Relaxed structures: amorphous Ag23Ga9Te68

A learned potential made each cell by melting and quenching, and DFT then relaxed it at 0 K.

A cell of the glass, with its volume free (Ag23Ga9Te68), relaxed in r2SCAN+rVV10:
100
Lattice="14.4586 0 0 0 14.4586 0 0 0 14.4586" pbc="T T T"
Te 3.378 4.469 0.089
Ag 2.202 8.922 0.292
Ga 4.755 13.873 0.275
Te 6.543 2.763 0.765
Te 9.46 6.041 0.935
Ag 10.545 0.902 0.993
Te 14.28 6.264 1.295
Te 8.211 10.971 1.276
Te 13.8 12.22 1.303
Te 13.385 3.631 1.453
Ag 10.609 3.765 2.04
Ga 1.403 13.656 2.038
Ga 2.257 5.625 2.136
Ga 5.893 7.487 2.141
Te 11.751 9.392 2.31
Ag 8.357 13.528 2.335
Te 8.52 1.824 2.526
Te 3.29 7.989 2.585
Ag 9.347 8.204 2.839
Te 5.421 13.851 2.833
Te 6.642 5.157 3.049
Ag 11.987 12.319 3.417
Te 6.993 9.519 3.47
Te 2.979 12.013 3.489
Te 4.007 1.842 3.566
Te 0.705 10.254 3.608
Te 0.548 1.041 3.737
Te 12.2 0.617 3.89
Te 12.876 7.134 3.86
Te 2.095 4.323 4.376
Ag 1.109 7.58 4.571
Te 9.571 12.682 4.809
Ag 10.725 10.147 4.862
Te 10.581 3.846 4.988
Te 9.229 6.359 5.054
Te 13.338 4.387 5.201
Ag 1.476 13.53 5.544
Ag 6.011 4.453 5.656
Te 13.836 11.552 5.656
Ag 3.498 6.166 5.772
Te 5.561 7.919 5.807
Te 3.64 0.818 6.18
Te 11.297 7.815 6.326
Te 7.833 2.198 6.386
Te 6.315 14.294 6.392
Te 5.229 10.53 6.779
Te 12.347 0.385 6.938
Ag 9.49 14.27 7.07
Te 1.818 7.997 7.187
Te 0.306 1.809 7.324
Ag 7.54 6.613 7.258
Te 3.978 4.052 7.547
Te 7.93 10.745 7.625
Te 13.813 9.075 8.113
Te 1.514 12.603 8.163
Te 13.961 4.237 8.432
Ag 2.993 10.273 8.461
Te 11.141 11.109 8.795
Te 10.913 3.907 8.932
Ag 6.575 12.87 8.862
Te 7.98 4.454 9.003
Te 7.837 8.433 9.319
Te 6.221 2.203 9.448
Ag 13.951 11.372 9.658
Te 2.508 0.291 9.779
Te 8.931 14.387 9.826
Te 4.085 5.529 9.893
Ag 1.987 7.654 9.88
Te 12.384 7.238 9.965
Ga 10.361 8.923 10.067
Te 12.846 0.237 10.182
Ga 10.71 1.787 10.505
Ga 10.948 12.899 10.702
Te 4.214 9.153 10.754
Te 4.693 13.347 10.832
Te 0.44 3.668 11.321
Te 7.906 5.913 11.366
Te 4.865 3.279 11.524
Ag 10.792 5.243 11.578
Ga 3.307 11.295 11.82
Te 7.469 11.321 11.818
Ag 0.632 0.633 11.996
Te 0.575 6.712 11.976
Te 0.707 11.823 12.077
Te 9.73 9.397 12.622
Te 10.323 2.488 12.967
Te 3.429 6.904 12.963
Ag 12.819 3.617 13.063
Te 0.016 9.353 13.215
Te 11.183 12.066 13.208
Te 6.646 0.606 13.341
Ag 8.214 4.256 13.564
Te 11.411 7.007 13.63
Ag 8.644 13.201 13.806
Ga 6.414 10.271 13.938
Te 6.32 7.638 13.994
Ag 1.01 3.028 14.098
Te 12.811 14.44 14.224
Te 2.357 0.485 14.381
Te 4.035 11.274 14.404

A cell of the glass, with its volume free (Ag23Ga9Te68), relaxed in r2SCAN+rVV10:
100
Lattice="14.472 0 0 0 14.472 0 0 0 14.472" pbc="T T T"
Te 12.26 3.327 0.345
Te 11.663 10.367 0.421
Te 7.673 3.351 0.506
Te 10.095 6.871 0.517
Te 5.172 6.249 0.608
Ga 13.563 5.585 0.683
Ga 9.978 4.334 1.194
Te 1.649 5.434 1.231
Te 8.638 0.731 1.383
Ga 4.255 8.512 1.395
Ag 10.748 12.777 1.449
Te 12.914 14.388 1.6
Ag 13.913 9.32 1.807
Ag 7.518 6.75 1.937
Ga 7.854 10.056 1.868
Te 0.448 12.526 1.917
Te 2.697 0.088 2.066
Te 12.262 6.997 2.398
Te 4.818 2.097 2.527
Te 1.863 8.279 2.63
Te 8.371 12.44 2.78
Te 4.216 12.098 3.017
Ag 12.463 3.301 3.168
Te 0.999 2.397 3.279
Te 5.729 9.48 3.35
Te 9.294 8.385 3.403
Ga 8.943 1.513 3.944
Te 9.73 4.086 3.865
Te 6.466 5.085 4.236
Ag 10.598 11.737 4.227
Te 12.894 10.364 4.321
Ga 3.316 3.035 4.434
Te 0.189 5.038 4.49
Te 13.151 0.929 4.626
Ag 6.242 13.195 4.579
Te 3.672 5.653 4.732
Te 2.558 10.437 4.707
Ag 0.364 12.179 5.014
Te 6.548 1.408 5.156
Ag 12.017 4.965 5.344
Te 10.426 14.319 5.477
Te 9.133 9.819 5.931
Te 2.03 14.276 6.296
Ga 13.026 8.966 6.506
Te 7.613 5.955 6.558
Te 7.094 11.591 6.681
Ag 6.85 8.615 6.869
Te 3.321 2.458 7.007
Ag 0.925 3.914 6.96
Ag 4.284 10.522 7.002
Te 11.382 7.006 7.089
Te 1.078 8.505 7.111
Te 13.513 1.904 7.367
Ag 4.014 5.29 7.429
Te 11.075 3.232 7.674
Ga 9.769 0.99 7.833
Te 14.414 12.41 7.784
Te 7.246 1.61 7.932
Te 3.929 13.057 7.991
Te 4.587 8.095 8.277
Te 12.189 10.716 8.351
Te 0.876 6.091 8.582
Ag 7.629 4.251 8.775
Ga 12.862 6.706 9.249
Ag 6.057 10.28 9.38
Ag 13.074 14.287 9.421
Te 10.358 13.625 9.655
Te 8.729 9.459 9.767
Ag 2.039 11.954 9.774
Te 9.168 6.75 9.908
Te 4.976 4.955 9.987
Te 6.469 12.905 10.19
Te 13.015 9.09 10.527
Te 1.337 2.133 10.557
Te 4.647 2.24 10.868
Te 13.003 2.38 10.931
Ag 2.627 6.377 10.851
Te 2.042 9.299 10.851
Te 8.807 3.43 11.228
Te 12.038 5.147 11.246
Te 14.388 12.999 11.705
Te 4.156 13.461 11.714
Te 4.782 9.265 11.759
Te 9.973 0.037 12.296
Ag 5.255 6.562 12.328
Te 8.076 5.85 12.428
Te 10.225 9.817 12.397
Ag 7.088 1.779 12.597
Te 13.79 6.983 12.827
Ag 7.734 12.951 12.814
Te 1.708 4.718 12.89
Te 1.539 0.651 12.981
Ag 11.704 12.472 13.058
Ag 12.816 0.637 13.258
Te 3.88 2.849 13.519
Te 1.37 9.049 13.626
Te 7.659 10.277 13.664
Ag 14.194 11.229 13.933
Te 5.594 14.337 13.977
Te 4.315 10.579 14.222

A cell of the glass, with its volume free (Ag23Ga9Te68), relaxed in r2SCAN+rVV10:
100
Lattice="14.4608 0 0 0 14.4608 0 0 0 14.4608" pbc="T T T"
Te 14.138 7.162 0.151
Te 3.409 8.459 0.329
Te 2.027 2.944 0.365
Te 7.036 13.762 0.665
Te 10.018 4.644 0.959
Ga 4.417 1.908 1.18
Te 7.285 9.1 1.171
Ga 8.859 2.319 1.505
Ga 12.318 12.457 1.519
Te 3.421 5.686 1.557
Ag 7.852 6.353 1.55
Te 6.464 3.582 1.676
Te 1.437 13.614 1.728
Te 4.071 12.22 1.837
Te 13.07 0.536 1.892
Ag 14.301 3.098 2.064
Te 14.415 11.064 2.34
Te 10.496 8.227 2.593
Te 10.023 12.491 2.719
Ga 13.936 6.773 2.781
Te 12.419 4.699 3.295
Ag 8.773 10.126 3.409
Te 4.791 0.67 3.504
Te 9.255 1.034 3.705
Ag 9.773 5.696 3.779
Te 2.608 9.209 3.809
Te 12.86 8.959 3.887
Te 6.175 6.848 3.962
Ag 2.058 0.467 4.126
Te 1.769 6.348 4.152
Te 1.512 3.312 4.308
Te 6.541 11.285 4.454
Te 5.381 3.218 4.622
Ga 5.089 9.118 4.761
Te 12.281 0.657 4.915
Te 8.975 3.358 5.227
Te 8.387 7.395 5.646
Ag 11.901 3.401 5.805
Te 1.373 10.687 5.837
Te 0.2 14.117 5.987
Ag 8.597 10.186 6.302
Te 10.959 11.705 6.385
Te 3.713 14.248 6.548
Te 0.137 3.618 6.73
Te 7.666 14.145 6.885
Ag 14.391 6.434 6.984
Te 4.071 2.571 7.243
Ag 6.153 11.82 7.163
Ag 6.917 2.319 7.321
Te 11.812 7.402 7.265
Te 5.221 9.222 7.391
Te 4.508 5.86 7.487
Te 7.658 5.649 7.827
Te 10.788 4.904 7.892
Ga 2.655 9.684 7.894
Te 12.854 10.631 8.048
Ga 9.876 13.562 8.006
Te 11.596 1.134 8.076
Ag 0.808 1.226 8.315
Te 2.033 7.194 8.549
Ag 0.197 12.801 8.591
Te 4.546 13.154 8.987
Te 8.439 9.931 9.127
Te 13.582 4.284 9.777
Te 2.336 11.485 9.823
Ag 4.855 4.611 9.941
Ag 8.078 7.323 9.914
Te 7.321 3.169 10.037
Te 13.066 0.007 10.228
Ag 9.765 1.682 10.326
Ag 14.27 6.863 10.465
Te 10.829 10.173 10.469
Te 2.622 1.565 10.575
Te 11.494 7.435 10.555
Te 9.754 13.318 10.7
Te 5.272 8.889 11.069
Te 6.974 13.286 11.077
Te 11.072 3.953 11.308
Ag 0.036 2.303 11.472
Ag 5.189 2.256 11.48
Te 0.664 9.279 11.502
Te 2.824 5.547 11.706
Ga 2.948 8.167 12.161
Ga 6.283 11.028 12.341
Te 8.418 6.89 12.585
Te 8.494 4.076 12.934
Ag 0.259 4.958 12.856
Ag 12.998 0.419 13.244
Te 1.582 0.597 13.15
Te 11.315 7.384 13.437
Te 8.555 10.217 13.388
Te 12.573 12.186 13.36
Te 4.852 4.889 13.536
Te 4.989 0.424 13.576
Te 12.599 3.143 13.577
Ag 5.891 7.509 13.678
Te 3.95 11.244 13.703
Te 9.071 0.762 13.852
Ag 14.401 9.959 14.197
Ag 9.886 12.447 14.351

A cell of the glass, with its volume free (Ag23Ga9Te68), relaxed in r2SCAN+rVV10:
100
Lattice="14.4477 0 0 0 14.4477 0 0 0 14.4477" pbc="T T T"
Te 7.366 3.031 0.112
Te 4.141 9.057 0.27
Te 12.432 8.086 0.412
Ga 2.842 4.862 0.481
Te 5.107 1.317 0.556
Te 13.784 5.414 0.582
Te 6.324 11.786 0.561
Te 1.181 2.873 1.067
Te 12.922 14.057 1.074
Ag 12.717 2.523 1.174
Te 2.632 13.623 1.204
Ag 2.246 10.84 1.253
Te 10.012 14.133 1.418
Ag 6.845 8.435 1.49
Te 10.321 5.031 1.837
Te 13.912 10.126 1.891
Te 8.824 10.475 1.942
Te 6.825 14.074 2.297
Te 4.518 5.045 2.44
Te 7.691 5.858 2.392
Ag 10.039 2.328 2.498
Ag 1.498 8.324 2.62
Ag 0.614 0.413 2.774
Te 13.889 6.334 3.27
Ag 13.269 12.678 3.487
Ag 4.906 2.6 3.712
Te 10.654 9.248 3.878
Te 7.725 2.029 4.046
Te 12.619 2.298 4.05
Ag 9.771 6.653 4.195
Te 6.157 8.564 4.247
Te 3.969 0.135 4.601
Te 0.739 4.175 4.588
Ga 3.06 5.494 4.617
Te 4.918 11.159 4.593
Te 10.758 12.604 4.735
Te 7.655 12.302 4.795
Te 0.977 11.757 4.891
Te 2.636 8.075 5.116
Ag 7.127 5.803 5.19
Ga 8.419 9.75 5.203
Te 1.465 1.088 5.335
Te 11.172 4.471 5.432
Te 10.286 0.805 5.482
Te 4.902 4.368 6.107
Ag 8.623 3.509 6.28
Te 0.102 7.728 6.353
Ag 14.35 13.643 6.845
Ga 0.299 10.297 6.951
Te 5.325 0.283 7.148
Te 9.132 6.182 7.096
Ag 4.743 10.758 7.315
Te 12.438 1.21 7.55
Te 8.985 9.324 7.702
Ag 3.569 2.418 7.805
Ag 12.66 3.993 7.845
Te 12.651 11.521 7.945
Te 5.9 8.227 8.072
Te 1.136 3.631 8.348
Te 9.206 12.053 8.336
Te 7.641 2.172 8.503
Te 3.634 6.663 8.616
Te 2.325 10.824 8.6
Ag 0.205 6.263 8.662
Ag 5.485 4.321 8.875
Te 6.516 12.103 9.094
Ag 3.61 14.427 9.306
Te 11.798 5.979 9.507
Te 7.489 6.238 9.606
Te 10.708 0.434 9.674
Te 0.956 14.155 9.7
Ag 6.307 0.284 10.182
Te 2.468 8.6 10.312
Te 0.004 2.22 10.465
Te 8.925 3.751 10.537
Ga 12.745 11.378 10.566
Te 4.674 2.618 10.986
Te 10.99 9.439 11.011
Te 6.998 10.131 11.183
Te 13.883 6.07 11.408
Te 3.885 12.685 11.689
Te 12.253 13.729 11.667
Te 0.316 10.424 11.993
Te 8.407 14.215 11.988
Ga 6.766 3.851 12.103
Ag 4.351 9.847 12.061
Te 3.051 4.7 12.297
Te 5.936 6.418 12.283
Ga 13.082 8.438 12.281
Ag 1.369 2.418 12.813
Te 1.649 13.949 12.889
Ag 5.776 14.1 12.946
Ga 8.032 11.771 12.974
Te 11.434 2.789 13.167
Te 10.094 5.313 13.321
Te 8.067 7.954 13.46
Te 10.192 10.43 13.787
Ga 9.348 1.325 13.916
Ag 14.338 11.961 14.239
Te 1.903 7.305 14.398

A cell of the glass, with its volume free (Ag23Ga9Te68), relaxed in r2SCAN+rVV10:
100
Lattice="14.4166 0 0 0 14.4166 0 0 0 14.4166" pbc="T T T"
Te 5.791 5.597 0.128
Te 9.479 13.321 0.337
Ag 11.758 2.1 0.623
Te 9.064 8.061 0.71
Ga 3.749 2.099 0.814
Ag 4.221 12.471 1.2
Te 12.155 13.642 1.24
Te 3.685 8.357 1.775
Te 7.79 10.347 1.758
Te 2.692 4.302 1.899
Te 9.25 5.049 1.926
Te 13.603 7.184 2.093
Te 13.726 3.004 2.249
Te 0.674 0.277 2.255
Ag 6.653 2.443 2.312
Ag 12.405 10.781 2.328
Te 1.717 11.974 2.327
Ag 7.535 14.099 2.322
Te 9.389 2.214 2.51
Ag 0.939 9.25 2.502
Te 4.697 0.384 2.635
Te 5.202 4.756 3.031
Ga 5.762 9.221 3.088
Te 11.339 8.386 3.636
Ga 11.709 13.975 3.848
Ag 10.951 5.617 4.156
Ag 2.468 0.888 4.424
Te 7.078 7.324 4.373
Te 13.81 5.805 4.541
Te 9.199 13.521 4.534
Te 5.261 11.376 4.575
Te 12.999 1.784 4.793
Ga 2.577 11.572 4.832
Te 12.924 11.843 4.763
Te 8.906 9.407 5.05
Te 10.405 3.087 5.216
Te 2.953 7.211 5.155
Te 7.356 3.529 5.491
Te 1.222 9.335 5.454
Te 2.873 3.379 5.627
Ag 12.841 7.968 5.98
Ag 10.654 11.655 6.248
Ag 8.242 0.925 6.344
Te 1.491 13.541 6.334
Ag 5.108 8.104 6.473
Te 5.57 0.119 6.795
Te 10.007 6.518 6.814
Ag 6.682 10.595 6.857
Te 0.673 4.02 7.216
Ag 3.892 12.362 7.363
Te 12.501 0.077 7.643
Ga 4.004 2.048 7.597
Te 7.472 5.21 7.706
Te 11.289 4.299 7.899
Ag 9.236 9.052 7.871
Te 12.158 9.765 8.044
Te 3.065 9.862 8.234
Te 8.988 11.898 8.367
Te 10.009 1.238 8.533
Te 13.934 7.61 8.57
Te 6.615 8.332 8.709
Ag 6.284 12.702 8.816
Te 2.219 5.629 9.049
Te 2.233 0.604 9.077
Te 4.897 4.008 9.218
Ga 14.006 0.871 9.667
Te 7.555 2.908 9.79
Te 1.2 11.306 9.852
Ag 12.577 5.728 10.037
Te 5.202 10.444 10.177
Ag 10.185 10.046 10.288
Te 11.471 12.586 10.661
Te 7 0.154 10.777
Te 13.275 3.107 10.907
Ga 9.718 0.135 10.963
Te 10.304 7.389 10.965
Ga 1.221 4.254 11.117
Te 0.606 8.987 11.443
Te 2.972 2.271 11.467
Te 6.415 6.36 11.741
Te 3.82 7.481 11.718
Te 3.443 12.541 11.678
Te 13.839 13.611 11.76
Te 7.882 10.549 11.967
Te 9.544 4.311 12.14
Ag 12.635 7.321 12.522
Ga 8.311 8.081 12.591
Ag 10.45 11.39 12.941
Te 9.743 1.549 13.209
Te 0.496 5.724 13.23
Te 5.546 13.87 13.242
Ag 14.109 3.024 13.717
Te 1.699 1.046 13.855
Te 5.929 2.844 13.876
Ag 3.114 5.942 13.993
Te 0.602 10.208 13.97
Te 3.858 10.208 14.032
Te 11.165 5.195 14.244
Te 12.187 9.671 14.232
Ag 6.42 11.435 14.15

A cell of the glass, with its volume free (Ag23Ga9Te68), relaxed in r2SCAN+rVV10:
100
Lattice="14.4727 0 0 0 14.4727 0 0 0 14.4727" pbc="T T T"
Ag 11.212 4.801 0.044
Te 8.898 1.876 0.292
Ga 12.356 8.808 0.278
Ag 0.394 5.116 0.485
Ga 3.714 7.481 0.53
Te 1.531 1.828 0.687
Ag 8.848 10.355 1.018
Te 1.744 11.491 1.091
Te 6.677 11.993 1.172
Te 0.037 7.861 1.37
Te 6.831 3.638 1.62
Te 3.062 5.151 1.637
Te 3.707 0.472 1.743
Te 12.982 14.393 1.698
Ag 11.406 2.358 1.866
Te 9.843 6.007 2.08
Te 4.216 9.477 2.117
Te 11.239 12.308 2.129
Te 10.618 8.699 2.277
Te 8.103 13.937 2.579
Te 13.751 3.717 2.819
Ag 0.191 10.305 3.119
Te 6.337 7.906 3.161
Ag 5.011 2.273 3.303
Te 2.39 13.021 3.388
Te 2.254 6.49 4.003
Ag 14.155 13.779 4.319
Te 6.154 -0.001 4.549
Te 9.94 1.917 4.469
Te 12.543 11.459 4.451
Ag 4.807 11.93 4.454
Te 12.443 5.379 4.713
Te 1.45 2.433 4.818
Ga 4.753 6.529 4.771
Te 6.698 10.011 5.02
Te 5.657 4.128 5.233
Te 1.855 9.405 5.178
Te 8.675 6.585 5.533
Te 8.905 12.289 5.72
Ga 11.78 3.057 5.95
Ag 8.331 3.897 6.106
Ag 1.973 4.749 6.246
Te 13.772 1.299 6.305
Te 3.359 0.901 6.459
Ga 9.51 0.193 6.551
Te 11.19 8.623 6.71
Ag 14.028 8.849 6.653
Te 2.573 11.649 6.747
Te 14.078 6.024 6.966
Te 4.801 8.048 6.965
Te 7.35 1.533 7.379
Ag 4.257 3.347 7.492
Ga 9.874 10.781 7.533
Ga 7.305 7.382 7.572
Te 14.083 11.437 7.593
Te 10.462 3.769 8.113
Te 11.39 0.176 8.431
Te 3.507 5.879 8.363
Te 5.504 13.006 8.638
Te 1.663 0.267 8.738
Te 7.791 9.773 8.88
Ag 12.378 5.473 9.168
Te 11.611 11.9 9.181
Ag 3.529 11.163 9.3
Ag 0.955 9.906 9.429
Te 11.534 8.079 9.456
Te 7.547 5.8 9.701
Te 0.812 7.217 9.917
Ga 3.95 0.173 10.02
Te 7.669 1.609 10.174
Te 4.629 2.76 10.204
Ga 8.996 7.894 10.22
Te 7.714 13.179 10.366
Ag 10.537 2.102 10.503
Te 1.757 3.263 10.533
Te 13.085 3.343 10.75
Ag 5.033 6.561 10.686
Te 4.007 9.199 11.142
Te 14.252 13.896 11.198
Ag 13.676 9.005 11.508
Te 1.48 11.678 11.533
Te 1.811 5.714 12.15
Ag 1.615 1.22 12.458
Te 3.765 13.737 12.478
Te 9.178 3.732 12.616
Te 10.145 14.437 12.602
Te 11.827 7.099 12.793
Te 9.227 8.327 12.795
Te 6.163 9.768 12.861
Te 9.982 11.506 12.87
Ag 6.6 12.576 12.92
Te 12.725 11.006 13.288
Ag 12.72 0.445 13.413
Te 5.974 0.83 13.361
Te 5.744 6.683 13.481
Te 13.231 3.263 13.556
Te 1.693 8.59 13.619
Te 5.294 3.763 13.765
Ag 8.438 5.98 14.156
Ag 0.604 13.652 14.248
